Relaxed structures: Al0.4375Ga0.5625As/Al0.75Ga0.25As0.875P0.125 on GaAs(110)

Each layer is strained to the substrate's lattice, and an alloy is one quasirandom cell.

A superlattice of the two layers (Al38As60Ga26P4), relaxed in r2SCAN:
128
Lattice="7.9917 0 0 0 11.302 0 0 0 31.9229" pbc="T T T"
Al 4.001 0.039 0.942
Al 7.987 0.003 0.993
As 2.003 4.217 0.998
As 5.991 4.218 0.977
Al 0 5.63 0.999
Ga 3.999 5.639 1.013
As 2.007 9.902 0.979
As 5.985 9.901 0.994
As 0.004 1.411 2.997
As 3.993 1.41 2.978
Al 2.001 2.827 3.007
Ga 5.992 2.821 2.993
As 0.002 7.068 2.985
As 3.995 7.07 3.002
Al 2 8.488 2.986
Al 5.992 8.48 2.993
Ga 3.998 0.006 4.988
Ga 7.99 0.007 5.003
As 1.998 4.243 5
As 5.994 4.241 4.99
Ga -0.001 5.659 4.996
Ga 3.997 5.655 5.003
As 1.999 9.89 4.993
As 5.994 9.888 4.996
As 0 1.417 7.003
As 3.995 1.414 6.992
Ga 1.999 2.833 6.997
Ga 5.992 2.831 6.993
As 0.002 7.068 6.999
As 3.993 7.067 7.001
Al 1.997 8.485 6.995
Ga 5.992 8.478 6.998
Al 3.997 0.002 8.995
Al 7.99 0.001 8.999
As 1.995 4.24 9.001
As 5.996 4.239 8.999
Ga 3.997 5.649 9
Al 0 5.655 8.997
As 1.998 9.892 8.999
As 5.993 9.892 9.001
As 0.001 1.417 10.996
As 3.994 1.414 10.998
Al 1.999 2.829 11.001
Ga 5.992 2.828 11.004
As 0 7.067 10.998
As 3.995 7.068 11
Al 1.997 8.48 11
Al 5.994 8.476 10.998
Ga 3.997 0.008 13.004
Ga 7.99 0.01 13
As 1.998 4.242 12.997
As 5.993 4.24 13.007
Ga 3.997 5.656 13
Ga 7.991 5.656 13.003
As 1.998 9.894 12.999
As 5.993 9.893 12.996
As 0.001 1.412 15.004
As 3.994 1.411 15.011
Ga 1.997 2.833 14.995
Ga 5.995 2.826 15.006
As 0.003 7.071 15.001
As 3.992 7.072 14.998
Al 1.998 8.491 15.002
Ga 5.993 8.481 14.995
Al 3.997 0.003 17.019
Al 7.99 0.001 17.007
As 1.996 4.245 16.996
As 5.995 4.239 17.015
Al 4.001 5.65 16.988
Al 7.986 5.654 16.995
As 1.997 9.887 17.016
As 5.994 9.89 16.999
As 4.006 1.427 19.019
As 7.981 1.43 18.997
Al 1.999 2.823 18.989
Al 5.991 2.863 19.046
As 4 7.048 18.996
As 7.986 7.047 19.01
Al 1.999 8.466 19.016
Ga 5.991 8.475 18.999
Al 3.995 0.041 21.037
As 2.006 4.222 20.989
P 5.986 4.223 21
Ga 4.041 5.611 20.983
Ga 7.947 5.598 20.995
As 2.012 9.901 20.995
As 5.981 9.902 20.993
Ga 0 11.3 20.984
Al 5.952 2.822 22.934
P 4.006 1.426 22.976
As 7.983 1.429 22.97
Al 2.041 2.785 22.971
As 7.986 7.05 22.971
As 4.002 7.052 22.968
Al 1.997 8.462 22.967
Al 5.996 8.467 22.971
Al 4.003 0.04 24.926
Al 7.987 0.003 24.963
As 2.003 4.224 24.956
As 5.989 4.22 24.956
Al 4 5.641 24.963
Al 7.987 5.632 24.959
As 2.007 9.898 24.958
As 5.986 9.899 24.954
As 4.005 1.422 26.96
As 7.982 1.425 26.96
Al 2.001 2.82 26.956
Al 5.99 2.857 26.996
As 3.999 7.052 26.961
As 7.987 7.05 26.961
Al 2.002 8.476 26.963
Ga 5.988 8.481 26.959
P 5.986 4.225 28.945
Ga 4.04 5.612 28.947
Ga -0.001 11.298 28.949
Al 3.995 0.038 28.982
As 2.005 4.224 28.952
Ga 7.946 5.602 28.951
As 2.011 9.898 28.951
As 5.981 9.899 28.956
P 4.006 1.427 30.917
As 7.982 1.435 30.931
Al 2.045 2.786 30.931
Al 5.948 2.824 30.878
As 4.004 7.049 30.932
As 7.984 7.046 30.931
Al 1.996 8.455 30.921
Al 5.996 8.466 30.935
